Relaxed point defects in Sc2C (R-3m)

Each is one defect in a periodic cell, named by the atoms that it adds and removes. Nearby atoms may have rearranged, and its site needn't be the most stable one. Unless it was free, the lattice is the bulk crystal's, which may come from another functional.

O in place of one C atom (C15OSc32), relaxed in r2SCAN:
48
Lattice="6.6667 -3.849 -5.5315 0 7.698 -5.5315 6.6667 3.849 5.5315" pbc="T T T"
Sc 6.672 -1.905 -6.771
Sc 5.01 0.962 -6.765
Sc 8.334 0.962 -6.766
Sc 3.338 3.857 -6.765
Sc 6.672 3.852 -6.773
Sc 10.005 3.858 -6.766
Sc 1.686 6.73 -6.771
Sc 5 6.736 -6.766
Sc 8.343 6.736 -6.766
Sc 11.657 6.73 -6.772
C 5.029 -1 -5.529
C 3.338 1.927 -5.529
C 6.672 1.921 -5.536
C 5 4.817 -5.536
C 8.344 4.817 -5.536
C 1.649 4.855 -5.529
Sc 6.672 0.001 -4.289
Sc 5.004 2.889 -4.303
Sc 8.339 2.889 -4.304
Sc 3.337 5.777 -4.289
Sc 6.672 5.777 -4.304
Sc 10.007 5.778 -4.29
Sc 3.337 1.927 -1.239
Sc 6.672 1.926 -1.224
Sc 10.007 1.926 -1.238
Sc 5.004 4.815 -1.224
Sc 8.339 4.815 -1.224
Sc 6.672 7.703 -1.238
O 0.005 0.003 0.002
C 3.292 0.003 0.002
C 6.672 0.003 0.001
C 10.052 0.003 0.002
C 1.648 2.849 0.002
C 5 2.887 0.008
C 8.344 2.886 0.008
C 3.338 5.776 0.001
C 6.672 5.783 0.008
C 5.029 8.704 0.002
Sc 1.687 0.974 1.244
Sc 5 0.968 1.237
Sc 8.344 0.968 1.238
Sc 11.658 0.973 1.244
Sc 3.338 3.847 1.237
Sc 10.005 3.846 1.238
Sc 6.672 3.852 1.246
Sc 5.01 6.742 1.238
Sc 8.334 6.741 1.238
Sc 6.672 9.61 1.244
